Relaxed structures from a DFT study of SiHCl3 adsorbed on bare W(110)

They can include metastable forms and reference structures, such as a clean host or a free molecule. Learned potentials proposed many of the starting structures, and made any amorphous part.

A slab (Cl3HSiW64), relaxed in r2SCAN+rVV10 with the first 32 atoms held:
69
Lattice="10.9511 0 0 -3.6504 10.3248 0 0 0 28" pbc="T T F"
W 0.913 1.291 5
W 3.65 1.291 5
W 6.388 1.291 5
W 9.126 1.291 5
W 0 3.872 5
W 2.738 3.872 5
W 5.476 3.872 5
W 8.213 3.872 5
W -0.913 6.453 5
W 1.825 6.453 5
W 4.563 6.453 5
W 7.301 6.453 5
W -1.825 9.034 5
W 0.913 9.034 5
W 3.65 9.034 5
W 6.388 9.034 5
W 0 0 7.235
W 2.738 0 7.235
W 5.476 0 7.235
W 8.213 0 7.235
W -0.913 2.581 7.235
W 1.825 2.581 7.235
W 4.563 2.581 7.235
W 7.301 2.581 7.235
W -1.825 5.162 7.235
W 0.913 5.162 7.235
W 3.65 5.162 7.235
W 6.388 5.162 7.235
W -2.738 7.744 7.235
W 0 7.744 7.235
W 2.738 7.744 7.235
W 5.476 7.744 7.235
W 0.913 1.287 9.475
W 3.641 1.299 9.482
W 6.386 1.293 9.474
W 9.12 1.29 9.477
W 0.002 3.856 9.473
W 2.727 3.88 9.493
W 5.465 3.878 9.482
W 8.209 3.874 9.468
W -0.902 6.446 9.483
W 1.841 6.457 9.473
W 4.567 6.455 9.474
W 7.304 6.452 9.476
W -1.823 9.032 9.476
W 0.909 9.038 9.468
W 3.649 9.041 9.477
W 6.387 9.035 9.482
W 8.203 0.007 11.644
W 4.583 2.568 11.614
W 7.303 2.595 11.634
W 10.025 2.573 11.616
W 6.416 5.178 11.625
W 2.741 7.76 11.616
W 5.48 7.757 11.63
W 8.195 7.757 11.642
W -0.918 10.295 11.625
W 1.812 10.319 11.634
W 7.29 10.316 11.63
W 1.813 2.544 11.719
W 0.919 5.159 11.709
W 3.682 5.187 11.719
W 9.111 5.162 11.656
W -0.004 7.759 11.656
H -0.369 6.069 12.744
Si 1.761 4.567 13.923
Cl 1.97 2.429 14.321
Cl 3.847 5.081 14.32
Cl 0.869 5.2 15.675

A slab (Cl3HSiW64), relaxed in r2SCAN+rVV10 with the first 32 atoms held:
69
Lattice="10.9511 0 0 -3.6504 10.3248 0 0 0 28" pbc="T T F"
W 0.913 1.291 5
W 3.65 1.291 5
W 6.388 1.291 5
W 9.126 1.291 5
W 0 3.872 5
W 2.738 3.872 5
W 5.476 3.872 5
W 8.213 3.872 5
W -0.913 6.453 5
W 1.825 6.453 5
W 4.563 6.453 5
W 7.301 6.453 5
W -1.825 9.034 5
W 0.913 9.034 5
W 3.65 9.034 5
W 6.388 9.034 5
W 0 0 7.235
W 2.738 0 7.235
W 5.476 0 7.235
W 8.213 0 7.235
W -0.913 2.581 7.235
W 1.825 2.581 7.235
W 4.563 2.581 7.235
W 7.301 2.581 7.235
W -1.825 5.162 7.235
W 0.913 5.162 7.235
W 3.65 5.162 7.235
W 6.388 5.162 7.235
W -2.738 7.744 7.235
W 0 7.744 7.235
W 2.738 7.744 7.235
W 5.476 7.744 7.235
W 0.899 1.284 9.47
W 3.649 1.291 9.484
W 6.383 1.292 9.471
W 9.119 1.297 9.479
W 2.729 3.85 9.475
W -0.004 3.87 9.483
W 5.464 3.876 9.495
W 8.203 3.874 9.476
W 1.832 6.444 9.485
W -0.914 6.454 9.472
W 4.549 6.461 9.466
W 7.292 6.456 9.484
W -1.817 9.033 9.473
W 0.927 9.027 9.476
W 3.659 9.029 9.483
W 6.403 9.047 9.454
W 0.008 0.012 11.612
W 5.468 0.01 11.629
W 8.206 0.033 11.618
W -0.901 2.598 11.643
W 7.298 2.604 11.648
W 0.844 5.195 11.63
W 9.102 5.16 11.647
W -2.719 7.739 11.64
W -0.02 7.744 11.636
W -0.904 10.309 11.621
W 4.626 2.541 11.673
W 1.8 2.595 11.658
W 3.629 5.164 11.713
W 6.402 5.165 11.665
W 2.701 7.745 11.738
W 5.51 7.774 11.666
H 5.434 7.946 13.492
Cl 3.26 3.369 13.556
Si 4.413 6.612 13.575
Cl 2.693 7.945 14.31
Cl 5.057 5.914 15.405

A slab (Cl3HSiW64), relaxed in r2SCAN+rVV10 with the first 32 atoms held:
69
Lattice="10.9511 0 0 -3.6504 10.3248 0 0 0 28" pbc="T T F"
W 0.913 1.291 5
W 3.65 1.291 5
W 6.388 1.291 5
W 9.126 1.291 5
W 0 3.872 5
W 2.738 3.872 5
W 5.476 3.872 5
W 8.213 3.872 5
W -0.913 6.453 5
W 1.825 6.453 5
W 4.563 6.453 5
W 7.301 6.453 5
W -1.825 9.034 5
W 0.913 9.034 5
W 3.65 9.034 5
W 6.388 9.034 5
W 0 0 7.235
W 2.738 0 7.235
W 5.476 0 7.235
W 8.213 0 7.235
W -0.913 2.581 7.235
W 1.825 2.581 7.235
W 4.563 2.581 7.235
W 7.301 2.581 7.235
W -1.825 5.162 7.235
W 0.913 5.162 7.235
W 3.65 5.162 7.235
W 6.388 5.162 7.235
W -2.738 7.744 7.235
W 0 7.744 7.235
W 2.738 7.744 7.235
W 5.476 7.744 7.235
W 0.913 1.295 9.477
W 3.65 1.307 9.47
W 6.393 1.283 9.481
W 9.128 1.292 9.472
W -0.013 3.885 9.479
W 2.727 3.875 9.472
W 5.46 3.858 9.453
W 8.204 3.876 9.484
W 4.568 6.448 9.48
W -0.922 6.466 9.498
W 1.824 6.454 9.469
W 7.308 6.452 9.467
W 0.914 9.036 9.488
W 3.658 9.028 9.474
W 6.394 9.03 9.491
W -1.812 9.054 9.475
W 10.882 0.043 11.645
W 1.81 2.565 11.635
W 4.55 2.572 11.611
W 7.302 2.559 11.627
W 10.033 2.583 11.635
W 0.922 5.166 11.635
W 3.621 5.173 11.632
W 2.756 7.757 11.641
W 1.838 10.323 11.629
W 2.714 0.02 11.66
W -1.8 5.145 11.733
W 6.351 5.133 11.658
W 0.074 7.712 11.653
W 5.479 7.76 11.681
W 8.199 7.779 11.714
W 4.558 10.314 11.651
H 6.453 4.928 13.474
Cl -1.177 8.698 13.55
Si 7.316 6.377 13.571
Cl -1.825 5.193 14.309
Cl 6.613 7.015 15.402

A slab (Cl3HSiW64), relaxed in r2SCAN+rVV10 with the first 32 atoms held:
69
Lattice="10.9511 0 0 -3.6504 10.3248 0 0 0 28" pbc="T T F"
W 0.913 1.291 5
W 3.65 1.291 5
W 6.388 1.291 5
W 9.126 1.291 5
W 0 3.872 5
W 2.738 3.872 5
W 5.476 3.872 5
W 8.213 3.872 5
W -0.913 6.453 5
W 1.825 6.453 5
W 4.563 6.453 5
W 7.301 6.453 5
W -1.825 9.034 5
W 0.913 9.034 5
W 3.65 9.034 5
W 6.388 9.034 5
W 0 0 7.235
W 2.738 0 7.235
W 5.476 0 7.235
W 8.213 0 7.235
W -0.913 2.581 7.235
W 1.825 2.581 7.235
W 4.563 2.581 7.235
W 7.301 2.581 7.235
W -1.825 5.162 7.235
W 0.913 5.162 7.235
W 3.65 5.162 7.235
W 6.388 5.162 7.235
W -2.738 7.744 7.235
W 0 7.744 7.235
W 2.738 7.744 7.235
W 5.476 7.744 7.235
W 0.917 1.289 9.468
W 3.662 1.284 9.482
W 6.399 1.283 9.493
W 9.124 1.306 9.473
W 0.007 3.873 9.477
W 2.741 3.87 9.473
W 5.485 3.863 9.482
W 8.213 3.876 9.475
W 1.827 6.447 9.477
W 4.566 6.449 9.468
W -0.911 6.452 9.481
W 7.299 6.455 9.476
W -1.828 9.036 9.476
W 0.909 9.033 9.475
W 3.635 9.031 9.473
W 6.378 9.042 9.484
W -0.898 2.59 11.616
W 1.824 2.567 11.634
W 4.544 2.595 11.614
W -1.814 5.171 11.63
W 0.923 5.155 11.643
W 3.663 5.169 11.634
W 6.394 5.193 11.625
W -2.719 7.731 11.642
W -0.004 7.731 11.63
W 2.734 7.728 11.616
W -0.939 10.309 11.625
W 0.016 0.001 11.656
W 8.207 0.005 11.71
W 7.314 2.619 11.719
W 5.48 7.729 11.656
W 1.795 10.301 11.72
H 5.844 9.419 12.743
Si 7.369 0.601 13.925
Cl 5.281 0.091 14.319
Cl 7.16 2.74 14.319
Cl 4.606 10.297 15.68

A slab (Cl3HSiW64), relaxed in r2SCAN+rVV10 with the first 32 atoms held:
69
Lattice="10.9511 0 0 -3.6504 10.3248 0 0 0 28" pbc="T T F"
W 0.913 1.291 5
W 3.65 1.291 5
W 6.388 1.291 5
W 9.126 1.291 5
W 0 3.872 5
W 2.738 3.872 5
W 5.476 3.872 5
W 8.213 3.872 5
W -0.913 6.453 5
W 1.825 6.453 5
W 4.563 6.453 5
W 7.301 6.453 5
W -1.825 9.034 5
W 0.913 9.034 5
W 3.65 9.034 5
W 6.388 9.034 5
W 0 0 7.235
W 2.738 0 7.235
W 5.476 0 7.235
W 8.213 0 7.235
W -0.913 2.581 7.235
W 1.825 2.581 7.235
W 4.563 2.581 7.235
W 7.301 2.581 7.235
W -1.825 5.162 7.235
W 0.913 5.162 7.235
W 3.65 5.162 7.235
W 6.388 5.162 7.235
W -2.738 7.744 7.235
W 0 7.744 7.235
W 2.738 7.744 7.235
W 5.476 7.744 7.235
W 0.912 1.286 9.474
W 3.641 1.299 9.482
W 6.385 1.292 9.473
W 9.119 1.29 9.477
W 0.002 3.856 9.473
W 2.726 3.88 9.493
W 5.464 3.878 9.482
W 8.209 3.874 9.468
W -0.902 6.446 9.484
W 1.841 6.456 9.473
W 4.567 6.454 9.475
W 7.303 6.452 9.476
W -1.823 9.032 9.476
W 0.909 9.038 9.468
W 3.649 9.04 9.477
W 6.387 9.035 9.482
W 8.202 0.007 11.643
W 4.582 2.567 11.614
W 7.302 2.595 11.634
W 10.024 2.572 11.616
W 6.415 5.178 11.625
W 2.741 7.759 11.616
W 5.479 7.756 11.63
W 8.195 7.757 11.642
W -0.919 10.294 11.625
W 1.812 10.318 11.634
W 7.289 10.316 11.63
W 1.812 2.543 11.719
W 0.919 5.157 11.71
W 3.681 5.186 11.719
W 9.11 5.161 11.655
W -0.005 7.758 11.656
H -0.368 6.069 12.744
Si 1.76 4.56 13.922
Cl 1.972 2.421 14.318
Cl 3.846 5.072 14.32
Cl 0.867 5.185 15.676

A slab (Cl3HSiW64), relaxed in r2SCAN+rVV10 with the first 32 atoms held:
69
Lattice="10.9511 0 0 -3.6504 10.3248 0 0 0 28" pbc="T T F"
W 0.913 1.291 5
W 3.65 1.291 5
W 6.388 1.291 5
W 9.126 1.291 5
W 0 3.872 5
W 2.738 3.872 5
W 5.476 3.872 5
W 8.213 3.872 5
W -0.913 6.453 5
W 1.825 6.453 5
W 4.563 6.453 5
W 7.301 6.453 5
W -1.825 9.034 5
W 0.913 9.034 5
W 3.65 9.034 5
W 6.388 9.034 5
W 0 0 7.235
W 2.738 0 7.235
W 5.476 0 7.235
W 8.213 0 7.235
W -0.913 2.581 7.235
W 1.825 2.581 7.235
W 4.563 2.581 7.235
W 7.301 2.581 7.235
W -1.825 5.162 7.235
W 0.913 5.162 7.235
W 3.65 5.162 7.235
W 6.388 5.162 7.235
W -2.738 7.744 7.235
W 0 7.744 7.235
W 2.738 7.744 7.235
W 5.476 7.744 7.235
W 0.913 1.291 9.483
W 3.65 1.29 9.474
W 6.388 1.291 9.47
W 9.124 1.29 9.48
W 0 3.874 9.48
W 2.739 3.873 9.479
W 5.472 3.876 9.476
W 8.215 3.871 9.474
W -0.913 6.453 9.47
W 1.832 6.451 9.484
W 4.557 6.457 9.489
W 7.296 6.455 9.476
W -1.825 9.035 9.474
W 0.915 9.033 9.472
W 3.654 9.028 9.484
W 6.388 9.033 9.479
W 0.007 0.008 11.639
W 5.474 0.016 11.625
W 8.217 0.022 11.625
W -0.914 2.583 11.649
W 1.82 2.572 11.639
W 4.562 2.565 11.625
W 7.3 2.583 11.643
W 6.409 5.148 11.612
W 0.893 5.152 11.625
W 9.124 5.163 11.643
W -0.015 7.74 11.625
W -2.722 7.75 11.625
W -0.908 10.322 11.644
W 3.648 5.15 11.687
W 2.724 7.754 11.667
W 5.487 7.751 11.687
Cl 3.774 4.956 14.484
Cl 5.711 7.705 14.478
Cl 2.397 7.988 14.551
Si 3.978 6.87 15.182
H 4.028 6.838 16.648

A slab (Cl3HSiW64), relaxed in r2SCAN+rVV10 with the first 32 atoms held:
69
Lattice="10.9511 0 0 -3.6504 10.3248 0 0 0 28" pbc="T T F"
W 0.913 1.291 5
W 3.65 1.291 5
W 6.388 1.291 5
W 9.126 1.291 5
W 0 3.872 5
W 2.738 3.872 5
W 5.476 3.872 5
W 8.213 3.872 5
W -0.913 6.453 5
W 1.825 6.453 5
W 4.563 6.453 5
W 7.301 6.453 5
W -1.825 9.034 5
W 0.913 9.034 5
W 3.65 9.034 5
W 6.388 9.034 5
W 0 0 7.235
W 2.738 0 7.235
W 5.476 0 7.235
W 8.213 0 7.235
W -0.913 2.581 7.235
W 1.825 2.581 7.235
W 4.563 2.581 7.235
W 7.301 2.581 7.235
W -1.825 5.162 7.235
W 0.913 5.162 7.235
W 3.65 5.162 7.235
W 6.388 5.162 7.235
W -2.738 7.744 7.235
W 0 7.744 7.235
W 2.738 7.744 7.235
W 5.476 7.744 7.235
W 0.912 1.298 9.475
W 3.657 1.293 9.478
W 6.389 1.288 9.472
W 9.135 1.283 9.479
W -0.005 3.874 9.476
W 2.739 3.872 9.482
W 5.476 3.868 9.477
W 8.217 3.863 9.463
W 7.288 6.448 9.476
W -0.924 6.461 9.485
W 1.822 6.453 9.472
W 4.558 6.454 9.472
W 0.915 9.033 9.47
W 3.663 9.029 9.482
W 6.404 9.025 9.496
W -1.83 9.053 9.474
W 2.75 0.003 11.618
W 8.192 0.012 11.613
W -0.913 2.622 11.622
W 1.833 2.595 11.629
W 4.568 2.574 11.643
W 7.316 2.585 11.629
W 6.362 5.134 11.605
W 0.919 5.172 11.64
W 3.637 5.154 11.63
W 2.716 7.734 11.626
W 0.027 7.755 11.635
W 1.825 10.322 11.638
W 0.01 0.034 11.712
W -1.812 5.175 11.66
W 5.437 7.714 11.721
W 8.208 7.732 11.743
H 8.644 6.449 12.992
Si 7.38 8.422 13.936
Cl 10.692 0.224 14.294
Cl 5.33 7.78 14.337
Cl -2.642 7.908 15.706

A slab (Cl3HSiW64), relaxed in rev-vdW-DF2 with the first 32 atoms held:
69
Lattice="10.9873 0 0 -3.6624 10.3589 0 0 0 28.0924" pbc="T T F"
W 0.916 1.295 5.016
W 3.662 1.295 5.016
W 6.409 1.295 5.016
W 9.156 1.295 5.016
W 0 3.885 5.016
W 2.747 3.885 5.016
W 5.494 3.885 5.016
W 8.24 3.885 5.016
W -0.916 6.474 5.016
W 1.831 6.474 5.016
W 4.578 6.474 5.016
W 7.325 6.474 5.016
W -1.831 9.064 5.016
W 0.916 9.064 5.016
W 3.662 9.064 5.016
W 6.409 9.064 5.016
W 0 0 7.259
W 2.747 0 7.259
W 5.494 0 7.259
W 8.24 0 7.259
W -0.916 2.59 7.259
W 1.831 2.59 7.259
W 4.578 2.59 7.259
W 7.325 2.59 7.259
W -1.831 5.179 7.259
W 0.916 5.179 7.259
W 3.662 5.179 7.259
W 6.409 5.179 7.259
W -2.747 7.77 7.259
W 0 7.77 7.259
W 2.747 7.77 7.259
W 5.494 7.77 7.259
W 0.909 1.297 9.512
W 3.663 1.296 9.497
W 6.414 1.292 9.503
W 9.162 1.291 9.516
W -0.002 3.883 9.507
W 2.747 3.883 9.507
W 5.492 3.886 9.501
W 8.245 3.881 9.503
W -0.915 6.475 9.502
W 1.832 6.474 9.51
W 4.58 6.475 9.507
W 7.324 6.473 9.497
W -1.833 9.066 9.499
W 0.915 9.063 9.502
W 3.663 9.066 9.507
W 6.405 9.07 9.512
W 7.306 2.603 11.644
W 2.762 0.005 11.657
W -0.911 2.602 11.717
W 1.851 2.601 11.66
W 4.58 2.589 11.675
W -1.829 5.196 11.659
W 0.922 5.19 11.674
W 3.665 5.178 11.682
W 6.411 5.178 11.675
W 5.49 7.747 11.66
W -0.003 7.771 11.677
W 2.739 7.76 11.674
W 8.241 7.754 11.657
W -3.649 10.349 11.697
W 1.817 10.352 11.659
W 4.568 10.351 11.717
Cl 7.999 0.036 14.505
Cl 9.957 2.805 14.504
Cl -3.314 10.112 14.575
Si 9.743 0.879 15.222
H 9.696 0.912 16.7

A slab (Cl3HSiW64), relaxed in vdW-DF2 with the first 32 atoms held:
69
Lattice="11.2424 0 0 -3.7475 10.5994 0 0 0 28.7448" pbc="T T F"
W 0.937 1.325 5.133
W 3.747 1.325 5.133
W 6.558 1.325 5.133
W 9.369 1.325 5.133
W 0 3.975 5.133
W 2.811 3.975 5.133
W 5.622 3.975 5.133
W 8.431 3.975 5.133
W -0.937 6.625 5.133
W 1.873 6.625 5.133
W 4.684 6.625 5.133
W 7.495 6.625 5.133
W -1.874 9.274 5.133
W 0.937 9.274 5.133
W 3.747 9.274 5.133
W 6.558 9.274 5.133
W 0 0 7.428
W 2.811 0 7.428
W 5.622 0 7.428
W 8.431 0 7.428
W -0.937 2.65 7.428
W 1.873 2.65 7.428
W 4.684 2.65 7.428
W 7.495 2.65 7.428
W -1.874 5.299 7.428
W 0.937 5.299 7.428
W 3.747 5.299 7.428
W 6.558 5.299 7.428
W -2.811 7.95 7.428
W 0 7.95 7.428
W 2.811 7.95 7.428
W 5.622 7.95 7.428
W 0.936 1.324 9.73
W 3.747 1.325 9.729
W 6.558 1.325 9.729
W 9.369 1.325 9.731
W -0.001 3.974 9.731
W 2.81 3.974 9.731
W 5.62 3.975 9.729
W 8.431 3.975 9.729
W -0.936 6.624 9.729
W 1.874 6.625 9.732
W 4.685 6.625 9.731
W 7.495 6.625 9.728
W -1.873 9.274 9.728
W 0.937 9.274 9.73
W 3.748 9.276 9.731
W 6.559 9.275 9.73
W 2.813 0.001 11.946
W 4.685 2.65 11.95
W 1.878 2.652 11.947
W 7.491 2.652 11.943
W -1.873 5.303 11.946
W 6.558 5.3 11.95
W -2.811 7.947 11.946
W 5.621 7.945 11.947
W -3.745 10.598 11.948
W 1.871 10.598 11.946
W -0.936 2.654 11.952
W 0.938 5.302 11.951
W 3.748 5.3 11.952
W 2.809 7.948 11.951
W -0.001 7.95 11.951
W 4.681 10.597 11.952
Cl 8.206 0.074 15.782
Cl 10.142 2.846 15.783
Cl -3.418 10.385 15.792
Si 9.971 0.903 16.472
H 9.966 0.906 17.935

A slab (Cl3HSiW64), relaxed in rev-vdW-DF2 with the first 32 atoms held:
69
Lattice="10.9873 0 0 -3.6624 10.3589 0 0 0 28.0924" pbc="T T F"
W 0.916 1.295 5.016
W 3.662 1.295 5.016
W 6.409 1.295 5.016
W 9.156 1.295 5.016
W 0 3.885 5.016
W 2.747 3.885 5.016
W 5.494 3.885 5.016
W 8.24 3.885 5.016
W -0.916 6.474 5.016
W 1.831 6.474 5.016
W 4.578 6.474 5.016
W 7.325 6.474 5.016
W -1.831 9.064 5.016
W 0.916 9.064 5.016
W 3.662 9.064 5.016
W 6.409 9.064 5.016
W 0 0 7.259
W 2.747 0 7.259
W 5.494 0 7.259
W 8.24 0 7.259
W -0.916 2.59 7.259
W 1.831 2.59 7.259
W 4.578 2.59 7.259
W 7.325 2.59 7.259
W -1.831 5.179 7.259
W 0.916 5.179 7.259
W 3.662 5.179 7.259
W 6.409 5.179 7.259
W -2.747 7.77 7.259
W 0 7.77 7.259
W 2.747 7.77 7.259
W 5.494 7.77 7.259
W 0.916 1.3 9.504
W 3.662 1.312 9.498
W 6.414 1.287 9.509
W 9.158 1.296 9.501
W -0.015 3.898 9.508
W 2.736 3.887 9.5
W 5.478 3.87 9.482
W 8.23 3.89 9.511
W -0.925 6.488 9.525
W 1.83 6.476 9.498
W 4.583 6.469 9.506
W 7.333 6.474 9.495
W -1.818 9.084 9.499
W 0.916 9.066 9.516
W 3.671 9.057 9.504
W 6.416 9.06 9.516
W 4.565 2.581 11.648
W 2.719 0.022 11.691
W 5.506 0.001 11.663
W 10.918 0.041 11.674
W 1.817 2.574 11.669
W 7.324 2.565 11.66
W 10.064 2.589 11.668
W 6.371 5.15 11.691
W 0.928 5.182 11.668
W 3.634 5.189 11.664
W 0.08 7.732 11.684
W -2.761 7.808 11.747
W 2.766 7.783 11.677
W 5.494 7.788 11.708
W 4.571 10.35 11.687
W -1.806 5.16 11.76
H 6.47 4.959 13.524
Si 7.327 6.419 13.618
Cl -1.164 8.722 13.59
Cl -1.819 5.199 14.335
Cl 6.629 7.021 15.48

A slab (Cl3HSiW64), relaxed in vdW-DF2 with the first 32 atoms held:
69
Lattice="11.2424 0 0 -3.7475 10.5994 0 0 0 28.7448" pbc="T T F"
W 0.937 1.325 5.133
W 3.747 1.325 5.133
W 6.558 1.325 5.133
W 9.369 1.325 5.133
W 0 3.975 5.133
W 2.811 3.975 5.133
W 5.622 3.975 5.133
W 8.431 3.975 5.133
W -0.937 6.625 5.133
W 1.873 6.625 5.133
W 4.684 6.625 5.133
W 7.495 6.625 5.133
W -1.874 9.274 5.133
W 0.937 9.274 5.133
W 3.747 9.274 5.133
W 6.558 9.274 5.133
W 0 0 7.428
W 2.811 0 7.428
W 5.622 0 7.428
W 8.431 0 7.428
W -0.937 2.65 7.428
W 1.873 2.65 7.428
W 4.684 2.65 7.428
W 7.495 2.65 7.428
W -1.874 5.299 7.428
W 0.937 5.299 7.428
W 3.747 5.299 7.428
W 6.558 5.299 7.428
W -2.811 7.95 7.428
W 0 7.95 7.428
W 2.811 7.95 7.428
W 5.622 7.95 7.428
W 0.939 1.329 9.726
W 3.745 1.342 9.724
W 6.562 1.319 9.732
W 9.371 1.326 9.722
W -0.015 3.989 9.731
W 2.799 3.978 9.723
W 5.607 3.962 9.706
W 8.421 3.983 9.739
W 1.871 6.626 9.719
W 4.691 6.618 9.729
W 7.505 6.624 9.733
W -1.858 9.297 9.727
W 0.936 9.275 9.742
W 3.755 9.268 9.725
W 6.567 9.27 9.738
W -0.947 6.639 9.755
W 5.638 0.009 11.931
W 11.173 0.033 11.945
W 1.862 2.632 11.941
W 4.674 2.644 11.922
W 7.491 2.627 11.932
W 10.299 2.644 11.939
W 0.948 5.305 11.939
W 3.722 5.312 11.934
W 2.828 7.966 11.948
W 2.777 0.034 11.968
W -1.84 5.265 12.037
W 6.52 5.272 11.979
W 0.087 7.907 11.961
W 5.612 7.977 11.972
W 8.393 7.968 12.04
W 4.678 10.591 11.958
H 6.626 5.214 13.862
Si 7.506 6.602 13.971
Cl -1.099 8.962 13.978
Cl 9.355 5.307 14.722
Cl 6.773 7.231 15.845
